Relaxed crystal structures

UNb3 (R-3m), relaxed in r2SCAN:
{"group": "R-3m", "cell": {"a": 9.461, "c": 5.81}, "sites": [["U", "6c", 0, 0, 0.2202], ["Nb", "18h", 0.1638, 0.8362, 0.5831]]}

UNb3 (R-3m), relaxed in r2SCAN:
{"group": "R-3m", "cell": {"a": 4.841, "c": 22.038}, "sites": [["U", "6c", 0, 0, 0.3154], ["Nb", "6c", 0, 0, 0.0652], ["Nb", "6c", 0, 0, 0.1911], ["Nb", "6c", 0, 0, 0.4383]]}

U2Nb (P63/mmc), no spin, relaxed in r2SCAN:
{"group": "P6_3/mmc", "cell": {"a": 4.776, "c": 5.898}, "sites": [["Nb", "2b", 0, 0, 0.25], ["U", "4f", "1/3", "2/3", 0.0335]]}

U2Nb (P6/mmm), no spin, relaxed in r2SCAN:
{"group": "P6/mmm", "cell": {"a": 4.82, "c": 2.836}, "sites": [["U", "2c", "1/3", "2/3", 0], ["Nb", "1b", 0, 0, 0.5]]}

UNb3 (R-3m), relaxed in r2SCAN:
{"group": "R-3m", "cell": {"a": 4.768, "c": 159.066}, "sites": [["U", "6c", 0, 0, 0.2761], ["U", "6c", 0, 0, 0.2973], ["U", "6c", 0, 0, 0.3134], ["U", "6c", 0, 0, 0.3345], ["U", "6c", 0, 0, 0.3506], ["U", "6c", 0, 0, 0.3716], ["U", "6c", 0, 0, 0.3876], ["Nb", "6c", 0, 0, 0.0092], ["Nb", "6c", 0, 0, 0.0279], ["Nb", "6c", 0, 0, 0.0464], ["Nb", "6c", 0, 0, 0.0653], ["Nb", "6c", 0, 0, 0.083], ["Nb", "6c", 0, 0, 0.1002], ["Nb", "6c", 0, 0, 0.1175], ["Nb", "6c", 0, 0, 0.1349], ["Nb", "6c", 0, 0, 0.1522], ["Nb", "6c", 0, 0, 0.1695], ["Nb", "6c", 0, 0, 0.1869], ["Nb", "6c", 0, 0, 0.2042], ["Nb", "6c", 0, 0, 0.2215], ["Nb", "6c", 0, 0, 0.2389], ["Nb", "6c", 0, 0, 0.2563], ["Nb", "6c", 0, 0, 0.405], ["Nb", "6c", 0, 0, 0.422], ["Nb", "6c", 0, 0, 0.4394], ["Nb", "6c", 0, 0, 0.4567], ["Nb", "6c", 0, 0, 0.474], ["Nb", "6c", 0, 0, 0.4914]]}

UNb3 (P21/m), relaxed in r2SCAN:
{"group": "P2_1/m", "cell": {"a": 5.884, "b": 4.763, "c": 31.896, "beta": 89.04}, "sites": [["U", "2e", 0.0321, 0.25, 0.0218], ["U", "2e", 0.4655, 0.25, 0.0218], ["U", "2e", 0.9585, 0.25, 0.108], ["U", "2e", 0.524, 0.25, 0.1088], ["U", "2e", 0.0273, 0.75, 0.1508], ["U", "2e", 0.4626, 0.75, 0.1509], ["Nb", "2e", 0.2415, 0.75, 0.065], ["Nb", "2e", 0.7394, 0.75, 0.0648], ["Nb", "2e", 0.2314, 0.25, 0.1958], ["Nb", "2e", 0.73, 0.25, 0.1958], ["Nb", "2e", 0.4072, 0.75, 0.2361], ["Nb", "2e", 0.9042, 0.75, 0.2348], ["Nb", "2e", 0.0631, 0.25, 0.2779], ["Nb", "2e", 0.5642, 0.25, 0.2776], ["Nb", "2e", 0.2365, 0.75, 0.3173], ["Nb", "2e", 0.7367, 0.75, 0.3168], ["Nb", "2e", 0.41, 0.25, 0.3575], ["Nb", "2e", 0.9101, 0.25, 0.3577], ["Nb", "2e", 0.0768, 0.75, 0.3989], ["Nb", "2e", 0.577, 0.75, 0.3987], ["Nb", "2e", 0.2447, 0.25, 0.4392], ["Nb", "2e", 0.7448, 0.25, 0.4392], ["Nb", "2e", 0.4153, 0.75, 0.4796], ["Nb", "2e", 0.9153, 0.75, 0.4796]]}

UNb3 (P2/m), relaxed in r2SCAN:
{"group": "P2/m", "cell": {"a": 5.878, "b": 4.759, "c": 42.582, "beta": 90.28}, "sites": [["U", "2n", 0.967, 0.5, 0.0325], ["U", "2n", 0.5339, 0.5, 0.0325], ["U", "2m", 0.0368, 0, 0.0651], ["U", "2m", 0.4703, 0, 0.0651], ["U", "2m", 0.9735, 0, 0.1297], ["U", "2m", 0.539, 0, 0.1304], ["U", "2n", 0.0468, 0.5, 0.1618], ["U", "2n", 0.4824, 0.5, 0.1618], ["Nb", "2m", 0.2506, 0, -0.0001], ["Nb", "2n", 0.2512, 0.5, 0.0975], ["Nb", "2n", 0.749, 0.5, 0.0973], ["Nb", "2m", 0.2572, 0, 0.1955], ["Nb", "2m", 0.7558, 0, 0.1955], ["Nb", "2n", 0.4388, 0.5, 0.2257], ["Nb", "2n", 0.9356, 0.5, 0.2247], ["Nb", "2m", 0.0994, 0, 0.2571], ["Nb", "2m", 0.6005, 0, 0.2567], ["Nb", "2n", 0.2778, 0.5, 0.2865], ["Nb", "2n", 0.7782, 0.5, 0.2862], ["Nb", "2m", 0.4557, 0, 0.3168], ["Nb", "2m", 0.956, 0, 0.317], ["Nb", "2n", 0.1292, 0.5, 0.3478], ["Nb", "2n", 0.6292, 0.5, 0.3477], ["Nb", "2m", 0.3016, 0, 0.3781], ["Nb", "2m", 0.8015, 0, 0.3781], ["Nb", "2n", 0.4766, 0.5, 0.4085], ["Nb", "2n", 0.9763, 0.5, 0.4085], ["Nb", "2m", 0.1509, 0, 0.4392], ["Nb", "2m", 0.6511, 0, 0.4391], ["Nb", "2n", 0.326, 0.5, 0.4694], ["Nb", "2n", 0.8261, 0.5, 0.4695], ["Nb", "1c", 0, 0, 0.5], ["Nb", "1g", 0.5, 0, 0.5]]}

UNb3 (P21/m), relaxed in r2SCAN:
{"group": "P2_1/m", "cell": {"a": 5.908, "b": 4.753, "c": 10.704, "beta": 94.56}, "sites": [["U", "2e", 0.05, 0.25, 0.0628], ["U", "2e", 0.4844, 0.25, 0.0608], ["Nb", "2e", 0.2792, 0.75, 0.1962], ["Nb", "2e", 0.7771, 0.75, 0.1956], ["Nb", "2e", 0.4722, 0.25, 0.3176], ["Nb", "2e", 0.9686, 0.25, 0.3147], ["Nb", "2e", 0.1521, 0.75, 0.444], ["Nb", "2e", 0.653, 0.75, 0.4419]]}

UNb3 (P4/nmm), relaxed in r2SCAN:
{"group": "P4/nmm", "origin": 2, "cell": {"a": 3.348, "c": 13.266}, "sites": [["U", "2c", 0.25, 0.25, 0.0542], ["Nb", "2c", 0.25, 0.25, 0.8071], ["Nb", "2c", 0.25, 0.25, 0.3158], ["Nb", "2c", 0.25, 0.25, 0.5613]]}

UNb3 (P21/m), no spin, relaxed in r2SCAN:
{"group": "P2_1/m", "cell": {"a": 2.859, "b": 4.804, "c": 32.234, "beta": 88.97}, "sites": [["U", "2e", -0.0031, 0.25, 0.0217], ["U", "2e", 0.9849, 0.25, 0.1078], ["U", "2e", 0.987, 0.75, 0.1495], ["Nb", "2e", 0.4761, 0.75, 0.0648], ["Nb", "2e", 0.45, 0.25, 0.1945], ["Nb", "2e", 0.7998, 0.75, 0.2338], ["Nb", "2e", 0.1181, 0.25, 0.2766], ["Nb", "2e", 0.4624, 0.75, 0.316], ["Nb", "2e", 0.8083, 0.25, 0.3568], ["Nb", "2e", 0.1459, 0.75, 0.3983], ["Nb", "2e", 0.4863, 0.25, 0.4388], ["Nb", "2e", 0.8291, 0.75, 0.4795]]}

UNb3 (P21/m), relaxed in r2SCAN:
{"group": "P2_1/m", "cell": {"a": 2.773, "b": 4.804, "c": 44.327, "beta": 90.76}, "sites": [["U", "2e", 0.233, 0.25, 0.3875], ["U", "2e", 0.256, 0.25, 0.5207], ["U", "2e", 0.7366, 0.25, 0.4535], ["U", "2e", 0.7647, 0.25, 0.5859], ["Nb", "2e", 0.0006, 0.25, 0.9541], ["Nb", "2e", 0.0019, 0.25, 0.3217], ["Nb", "2e", 0.0028, 0.25, 0.7705], ["Nb", "2e", 0.3291, 0.25, 0.6496], ["Nb", "2e", 0.3324, 0.25, 0.0153], ["Nb", "2e", 0.3334, 0.25, 0.1987], ["Nb", "2e", 0.3335, 0.25, 0.8317], ["Nb", "2e", 0.6605, 0.25, 0.2601], ["Nb", "2e", 0.6667, 0.25, 0.0765], ["Nb", "2e", 0.6688, 0.25, 0.893], ["Nb", "2e", 0.6759, 0.25, 0.7099], ["Nb", "2e", 0.9981, 0.25, 0.1377]]}
